Relaxed structures from a DFT study of Al(N(CH3)2)2(EtCp) adsorbed on Al/Ni-terminated NiAl(110)

They can include metastable forms and reference structures, such as a clean host or a free molecule. Learned potentials proposed many of the starting structures, and made any amorphous part.

A slab (Al57C11H21N2Ni56), relaxed in rev-vdW-DF2 with the first 56 atoms held:
147
Lattice="14.112 0 0 -4.704 11.6418 0 0 0 25" pbc="T T F"
Ni 0 0 6
Ni 7.056 0 6
Al 4.704 0.832 6
Al 11.76 0.832 6
Ni 2.352 1.663 6
Ni 9.408 1.663 6
Al 0 2.495 6
Al 7.056 2.495 6
Ni 4.704 3.326 6
Ni 11.76 3.326 6
Al 2.352 4.158 6
Al 9.408 4.158 6
Ni 0 4.989 6
Ni 7.056 4.989 6
Al -2.352 5.821 6
Al 4.704 5.821 6
Ni 2.352 6.652 6
Ni 9.408 6.652 6
Al 0 7.484 6
Al 7.056 7.484 6
Ni -2.352 8.316 6
Ni 4.704 8.316 6
Al 2.352 9.147 6
Al 9.408 9.147 6
Ni 0 9.979 6
Ni 7.056 9.979 6
Al -2.352 10.81 6
Al 4.704 10.81 6
Ni 3.528 0 8.037
Ni 10.584 0 8.037
Al 1.176 0.832 8.037
Al 8.232 0.832 8.037
Ni 5.88 1.663 8.037
Ni 12.936 1.663 8.037
Al 3.528 2.495 8.037
Al 10.584 2.495 8.037
Ni 1.176 3.326 8.037
Ni 8.232 3.326 8.037
Al -1.176 4.158 8.037
Al 5.88 4.158 8.037
Ni 3.528 4.989 8.037
Ni 10.584 4.989 8.037
Al 1.176 5.821 8.037
Al 8.232 5.821 8.037
Ni -1.176 6.652 8.037
Ni 5.88 6.652 8.037
Al 3.528 7.484 8.037
Al 10.584 7.484 8.037
Ni 1.176 8.316 8.037
Ni 8.232 8.316 8.037
Al -1.176 9.147 8.037
Al 5.88 9.147 8.037
Ni -3.528 9.979 8.037
Ni 3.528 9.979 8.037
Al 1.176 10.81 8.037
Al 8.232 10.81 8.037
Ni 0.008 0.001 10.035
Al 11.775 0.841 10.043
Ni 2.357 1.663 10.045
Ni 4.704 3.326 10.04
Ni 11.765 3.332 10.035
Ni 0.001 4.988 10.045
Ni 7.056 4.99 10.034
Ni 2.344 6.649 10.04
Ni 9.408 6.653 10.042
Ni -2.36 8.315 10.041
Al 2.341 9.139 10.048
Ni -0.003 9.975 10.042
Ni 7.082 0.003 10.077
Al 4.709 0.83 10.065
Ni 9.395 1.649 10.064
Al 0.007 2.496 10.071
Al 7.059 2.493 10.069
Al 2.353 4.157 10.075
Al 9.409 4.157 10.069
Al -2.352 5.822 10.073
Al 4.701 5.823 10.066
Al -0.012 7.477 10.064
Al 7.054 7.486 10.069
Ni 4.715 8.338 10.073
Al 9.404 9.148 10.067
Ni 7.037 9.969 10.065
Al -2.351 10.811 10.072
Al 4.702 10.809 10.074
Ni 10.607 0.016 11.932
Ni 3.537 0.003 11.993
Ni 5.898 1.663 11.977
Ni 12.939 1.664 11.987
Ni 1.179 3.323 12
Ni 8.228 3.31 11.986
Ni 3.533 4.993 11.997
Ni 10.581 4.995 11.995
Ni -1.18 6.65 12.001
Ni 5.882 6.67 11.977
Ni 1.147 8.299 11.975
Ni 8.212 8.314 11.986
Ni -3.531 9.974 11.99
Ni 3.516 9.968 11.994
Al 3.519 7.488 12.143
Al 8.245 10.815 12.147
Al 1.18 0.829 12.197
Al 3.539 2.495 12.194
Al 10.592 2.504 12.151
Al -1.176 4.157 12.199
Al 5.886 4.162 12.193
Al 1.175 5.815 12.204
Al 8.225 5.816 12.194
Al 10.573 7.486 12.199
Al -1.189 9.145 12.18
Al 1.179 10.804 12.15
Al 8.254 0.82 12.531
Al 5.881 9.174 12.529
Al 3.819 10.185 14.375
N 8.336 0.518 14.555
N 5.651 9.375 14.554
H 10.382 1.105 14.735
H 6.83 11.147 14.69
H 6.207 0.393 14.776
H 4.94 7.364 14.753
H 0.645 9.085 14.807
H 6.899 2.019 15.02
H -1.281 10.763 15.029
H 6.661 7.587 15.108
C 7.062 0.941 15.197
C 9.417 1.272 15.232
H 9.202 2.354 15.19
C 5.664 8.048 15.219
H 7.668 9.659 15.181
C 6.7 10.189 15.21
H 3.024 8.108 15.463
C 1.268 9.4 15.644
C 2.708 9.128 15.734
H -1.674 9.236 15.849
C -1.558 10.321 16
H 7.099 0.747 16.279
H 9.496 0.973 16.291
H 5.433 8.139 16.293
H 6.444 10.386 16.267
H -2.54 10.731 16.277
C 0.855 10.076 16.769
C 3.096 9.633 17.062
C -0.509 10.625 17.066
H 4.27 0.079 17.201
H 4.087 9.545 17.508
C 1.999 10.221 17.642
H -0.846 10.239 18.045
H 1.982 10.729 18.607

A slab (Al57C11H21N2Ni56), relaxed in rev-vdW-DF2 with the first 56 atoms held:
147
Lattice="14.112 0 0 -4.704 11.6418 0 0 0 25" pbc="T T F"
Ni 0 0 6
Ni 7.056 0 6
Al 4.704 0.832 6
Al 11.76 0.832 6
Ni 2.352 1.663 6
Ni 9.408 1.663 6
Al 0 2.495 6
Al 7.056 2.495 6
Ni 4.704 3.326 6
Ni 11.76 3.326 6
Al 2.352 4.158 6
Al 9.408 4.158 6
Ni 0 4.989 6
Ni 7.056 4.989 6
Al -2.352 5.821 6
Al 4.704 5.821 6
Ni 2.352 6.652 6
Ni 9.408 6.652 6
Al 0 7.484 6
Al 7.056 7.484 6
Ni -2.352 8.316 6
Ni 4.704 8.316 6
Al 2.352 9.147 6
Al 9.408 9.147 6
Ni 0 9.979 6
Ni 7.056 9.979 6
Al -2.352 10.81 6
Al 4.704 10.81 6
Ni 3.528 0 8.037
Ni 10.584 0 8.037
Al 1.176 0.832 8.037
Al 8.232 0.832 8.037
Ni 5.88 1.663 8.037
Ni 12.936 1.663 8.037
Al 3.528 2.495 8.037
Al 10.584 2.495 8.037
Ni 1.176 3.326 8.037
Ni 8.232 3.326 8.037
Al -1.176 4.158 8.037
Al 5.88 4.158 8.037
Ni 3.528 4.989 8.037
Ni 10.584 4.989 8.037
Al 1.176 5.821 8.037
Al 8.232 5.821 8.037
Ni -1.176 6.652 8.037
Ni 5.88 6.652 8.037
Al 3.528 7.484 8.037
Al 10.584 7.484 8.037
Ni 1.176 8.316 8.037
Ni 8.232 8.316 8.037
Al -1.176 9.147 8.037
Al 5.88 9.147 8.037
Ni -3.528 9.979 8.037
Ni 3.528 9.979 8.037
Al 1.176 10.81 8.037
Al 8.232 10.81 8.037
Ni 7.047 0 10.036
Ni 2.359 1.666 10.038
Al 0.012 2.501 10.046
Ni 4.71 3.324 10.046
Ni 0.007 4.99 10.044
Ni 7.055 4.989 10.042
Ni 2.354 6.657 10.039
Ni 9.408 6.653 10.035
Ni -2.353 8.315 10.04
Ni 4.699 8.31 10.035
Ni -0.005 9.98 10.048
Al 4.689 10.801 10.042
Al 4.702 0.831 10.074
Al 11.762 0.832 10.073
Ni 9.427 1.672 10.065
Al 7.059 2.494 10.068
Ni 11.749 3.302 10.076
Al 2.366 4.164 10.062
Al 9.41 4.157 10.069
Al -2.349 5.818 10.065
Al 4.705 5.819 10.073
Al -0.001 7.486 10.074
Al 7.055 7.485 10.07
Al 2.345 9.147 10.071
Al 9.405 9.149 10.069
Ni 7.068 9.992 10.064
Al -2.357 10.812 10.068
Ni 9.383 11.638 10.073
Ni 5.857 11.623 11.931
Ni 5.88 1.668 11.993
Ni 12.952 1.669 11.99
Ni 1.204 3.348 11.969
Ni 8.251 3.329 11.984
Ni 3.531 4.991 11.999
Ni 10.582 4.976 11.975
Ni -1.182 6.649 11.996
Ni 5.881 6.647 11.995
Ni 1.172 8.323 12
Ni 8.236 8.334 11.988
Ni -3.551 9.979 11.98
Ni 3.525 9.979 11.987
Ni -1.183 11.639 11.997
Al 1.174 0.839 12.144
Al 8.219 0.828 12.149
Al 5.871 9.136 12.148
Al 3.534 2.494 12.202
Al -1.171 4.153 12.151
Al 5.89 4.156 12.197
Al 1.181 5.838 12.181
Al 8.237 5.826 12.194
Al 3.526 7.486 12.2
Al 10.577 7.481 12.194
Al -1.189 9.147 12.194
Al 1.173 10.814 12.199
Al 10.586 2.469 12.519
Al 8.209 10.82 12.54
Al 12.638 1.472 14.366
N 10.831 2.286 14.542
H 0.815 3.958 14.61
N 8.093 11.121 14.566
H 9.58 0.564 14.725
H 6.029 10.602 14.694
H 11.703 4.226 14.781
H -3.887 11.124 14.774
H 9.93 4.173 14.965
C 9.752 1.53 15.218
H 8.808 2.102 15.172
C 10.869 3.63 15.176
H -1.688 6.446 15.219
H 7.151 9.32 15.203
H 9.438 9.584 15.16
C 6.972 10.41 15.222
C 9.336 10.68 15.246
H 0.693 1.483 15.546
C 0.24 3.615 15.472
C -0.116 2.212 15.717
H 0.695 6.249 15.945
H 10.003 1.357 16.279
H 11.002 3.534 16.264
C -1.412 6.619 16.271
H 6.867 10.725 16.276
H 9.321 10.952 16.315
H -1.308 7.705 16.414
C -0.204 4.398 16.512
C -0.103 5.891 16.618
H -2.243 6.269 16.903
C -0.737 2.222 17.052
C -0.816 3.523 17.488
H 13.042 1.339 17.598
H 0.202 6.167 17.642
H -1.269 3.857 18.423

A slab (Al57C11H21N2Ni56), relaxed in rev-vdW-DF2 with the first 56 atoms held:
147
Lattice="14.112 0 0 -4.704 11.6418 0 0 0 25" pbc="T T F"
Ni 0 0 6
Ni 7.056 0 6
Al 4.704 0.832 6
Al 11.76 0.832 6
Ni 2.352 1.663 6
Ni 9.408 1.663 6
Al 0 2.495 6
Al 7.056 2.495 6
Ni 4.704 3.326 6
Ni 11.76 3.326 6
Al 2.352 4.158 6
Al 9.408 4.158 6
Ni 0 4.989 6
Ni 7.056 4.989 6
Al -2.352 5.821 6
Al 4.704 5.821 6
Ni 2.352 6.652 6
Ni 9.408 6.652 6
Al 0 7.484 6
Al 7.056 7.484 6
Ni -2.352 8.316 6
Ni 4.704 8.316 6
Al 2.352 9.147 6
Al 9.408 9.147 6
Ni 0 9.979 6
Ni 7.056 9.979 6
Al -2.352 10.81 6
Al 4.704 10.81 6
Ni 3.528 0 8.037
Ni 10.584 0 8.037
Al 1.176 0.832 8.037
Al 8.232 0.832 8.037
Ni 5.88 1.663 8.037
Ni 12.936 1.663 8.037
Al 3.528 2.495 8.037
Al 10.584 2.495 8.037
Ni 1.176 3.326 8.037
Ni 8.232 3.326 8.037
Al -1.176 4.158 8.037
Al 5.88 4.158 8.037
Ni 3.528 4.989 8.037
Ni 10.584 4.989 8.037
Al 1.176 5.821 8.037
Al 8.232 5.821 8.037
Ni -1.176 6.652 8.037
Ni 5.88 6.652 8.037
Al 3.528 7.484 8.037
Al 10.584 7.484 8.037
Ni 1.176 8.316 8.037
Ni 8.232 8.316 8.037
Al -1.176 9.147 8.037
Al 5.88 9.147 8.037
Ni -3.528 9.979 8.037
Ni 3.528 9.979 8.037
Al 1.176 10.81 8.037
Al 8.232 10.81 8.037
Ni -0.001 0.002 10.042
Ni 7.054 -0.001 10.04
Al 4.689 0.822 10.046
Ni 2.339 1.658 10.028
Ni 11.758 3.323 10.046
Ni 0.005 4.986 10.043
Al -2.338 5.828 10.048
Ni 2.351 6.647 10.039
Ni -2.337 8.322 10.025
Ni 4.705 8.313 10.026
Ni 0.002 9.973 10.039
Ni 7.062 9.983 10.027
Al 11.757 0.835 10.072
Ni 9.4 1.68 10.068
Al -0.004 2.494 10.069
Al 7.058 2.497 10.074
Ni 4.732 3.335 10.087
Al 2.35 4.149 10.056
Al 9.404 4.158 10.071
Ni 7.059 4.981 10.14
Al 4.704 5.815 10.064
Ni 9.391 6.63 10.089
Al 0.008 7.482 10.069
Al 7.061 7.481 10.068
Al 2.353 9.144 10.072
Al 9.421 9.151 10.05
Al -2.353 10.809 10.066
Al 4.702 10.814 10.066
Ni 5.856 1.613 11.942
Ni 10.631 4.989 11.945
Ni 12.927 1.665 11.993
Ni 1.17 3.327 11.99
Ni 8.243 3.321 12.033
Ni 3.508 4.986 11.968
Ni 5.879 6.633 11.966
Ni -1.165 6.652 11.986
Ni 1.183 8.307 11.997
Ni 8.253 8.35 11.957
Ni -3.527 9.992 11.991
Ni 3.539 9.979 11.988
Ni -1.178 11.63 11.987
Ni 5.874 11.639 11.982
Al 3.492 2.478 12.134
Al 10.617 7.515 12.125
Al 1.171 0.835 12.196
Al 8.227 0.842 12.223
Al -1.164 4.154 12.19
Al 1.178 5.819 12.199
Al 3.54 7.48 12.184
Al -1.17 9.144 12.197
Al 5.89 9.131 12.161
Al 1.178 10.79 12.182
Al 8.229 10.817 12.187
Al 10.569 2.493 12.263
Al 5.826 4.123 12.445
Al 8.271 5.876 12.418
Al 7.912 3.845 14.357
H 10.505 5.159 14.396
H 5.97 1.726 14.47
N 5.929 3.868 14.496
N 8.456 5.757 14.463
H 4.783 10.314 14.624
H 6.726 6.978 14.724
H 4.364 2.439 14.768
H 5.242 5.869 14.793
H 10.244 6.862 14.829
H 11.47 0.857 15.039
C 5.444 2.554 14.973
C 9.846 5.838 14.959
H 4.084 4.612 15.227
C 7.694 6.79 15.2
H 8.25 7.744 15.171
C 10.515 1.296 15.33
C 5.154 4.881 15.253
H 2.374 10.474 15.351
C 10.277 2.636 15.522
H 11.024 3.423 15.456
C 9.315 0.545 15.626
C 4.523 10.691 15.633
C 8.859 2.823 15.88
C 8.338 1.448 15.98
H 9.895 5.591 16.035
H 3.166 9.03 16.002
C 3.164 10.129 16.038
H 5.588 2.466 16.064
H 7.343 1.187 16.327
H 5.476 4.928 16.308
H 7.544 6.505 16.257
H 5.31 10.296 16.302
H 8.638 3.504 16.721
H 2.887 10.437 17.058

A slab (Al57C11H21N2Ni56), relaxed in rev-vdW-DF2 with the first 56 atoms held:
147
Lattice="14.112 0 0 -4.704 11.6418 0 0 0 25" pbc="T T F"
Ni 0 0 6
Ni 7.056 0 6
Al 4.704 0.832 6
Al 11.76 0.832 6
Ni 2.352 1.663 6
Ni 9.408 1.663 6
Al 0 2.495 6
Al 7.056 2.495 6
Ni 4.704 3.326 6
Ni 11.76 3.326 6
Al 2.352 4.158 6
Al 9.408 4.158 6
Ni 0 4.989 6
Ni 7.056 4.989 6
Al -2.352 5.821 6
Al 4.704 5.821 6
Ni 2.352 6.652 6
Ni 9.408 6.652 6
Al 0 7.484 6
Al 7.056 7.484 6
Ni -2.352 8.316 6
Ni 4.704 8.316 6
Al 2.352 9.147 6
Al 9.408 9.147 6
Ni 0 9.979 6
Ni 7.056 9.979 6
Al -2.352 10.81 6
Al 4.704 10.81 6
Ni 3.528 0 8.037
Ni 10.584 0 8.037
Al 1.176 0.832 8.037
Al 8.232 0.832 8.037
Ni 5.88 1.663 8.037
Ni 12.936 1.663 8.037
Al 3.528 2.495 8.037
Al 10.584 2.495 8.037
Ni 1.176 3.326 8.037
Ni 8.232 3.326 8.037
Al -1.176 4.158 8.037
Al 5.88 4.158 8.037
Ni 3.528 4.989 8.037
Ni 10.584 4.989 8.037
Al 1.176 5.821 8.037
Al 8.232 5.821 8.037
Ni -1.176 6.652 8.037
Ni 5.88 6.652 8.037
Al 3.528 7.484 8.037
Al 10.584 7.484 8.037
Ni 1.176 8.316 8.037
Ni 8.232 8.316 8.037
Al -1.176 9.147 8.037
Al 5.88 9.147 8.037
Ni -3.528 9.979 8.037
Ni 3.528 9.979 8.037
Al 1.176 10.81 8.037
Al 8.232 10.81 8.037
Ni 7.07 0.006 10.026
Al 4.719 0.84 10.047
Ni 2.356 1.666 10.035
Ni 9.413 1.663 10.047
Ni 4.702 3.332 10.038
Ni 11.758 3.319 10.037
Ni -0.002 4.99 10.029
Ni 7.043 4.982 10.026
Ni 2.353 6.657 10.039
Al 7.044 7.475 10.049
Ni 4.698 8.318 10.042
Ni 7.053 9.978 10.036
Al 11.765 0.829 10.074
Al 0.001 2.493 10.071
Al 7.059 2.496 10.066
Al 2.349 4.16 10.075
Al 9.398 4.155 10.053
Al 4.697 5.822 10.069
Al 11.756 5.82 10.069
Ni 9.428 6.674 10.09
Al -0.001 7.487 10.067
Ni -2.355 8.318 10.133
Al 9.413 9.144 10.072
Al 2.354 9.155 10.055
Ni -0.03 9.967 10.089
Al -2.353 10.803 10.076
Al 4.709 10.812 10.072
Ni -4.691 11.625 10.051
Ni 3.549 0.049 11.941
Ni 8.184 8.315 11.945
Ni 10.591 0.002 12
Ni 5.884 1.675 11.984
Ni 12.943 1.667 11.996
Ni 1.17 3.322 11.999
Ni 8.234 3.314 11.991
Ni 3.523 4.998 11.997
Ni 10.568 4.96 11.964
Ni -1.183 6.669 11.971
Ni 5.869 6.652 11.986
Ni 1.196 8.319 11.967
Ni -3.538 9.978 12.041
Ni 3.533 9.976 11.989
Al 8.202 5.791 12.131
Al 1.213 10.827 12.133
Al 1.179 0.821 12.184
Al 8.234 0.828 12.196
Al 3.532 2.515 12.18
Al 10.59 2.49 12.199
Al -1.179 4.169 12.186
Al 5.877 4.161 12.197
Al 1.163 5.825 12.186
Al 3.526 7.485 12.199
Al 5.867 9.15 12.188
Al 8.237 10.81 12.184
Al 10.538 7.436 12.444
Al -1.122 9.178 12.453
Al -3.174 9.46 14.408
H -1.273 11.596 14.424
N 10.348 7.569 14.483
H 8.322 8.264 14.454
N -1.21 9.452 14.489
H 0.342 10.903 14.742
H -2.056 6.322 14.752
H 8.509 6.535 14.822
H -0.55 7.451 14.843
C -0.738 10.784 14.945
H 0.401 0.948 15.002
C 8.955 7.533 14.985
H 1.915 2.893 15.114
H 10.517 5.578 15.195
C 11.088 6.522 15.224
H 0.639 8.705 15.207
C -0.434 8.454 15.266
H 8.879 10.164 15.64
C 0.8 0.281 15.767
C -4.202 10.488 15.847
H -0.905 10.89 16.029
H 8.925 7.744 16.068
C 1.729 3.099 16.18
H 0.642 3.23 16.302
H 11.241 6.809 16.28
H -0.739 8.455 16.326
H 2.218 4.054 16.42
C 1.624 0.636 16.811
H 3.349 1.888 16.942
C 2.252 1.974 17.069
C -3.554 10.039 17.088
H -3.625 9.036 17.509
C -2.863 11.102 17.623
H 2.108 2.237 18.133
H -2.24 11.072 18.518
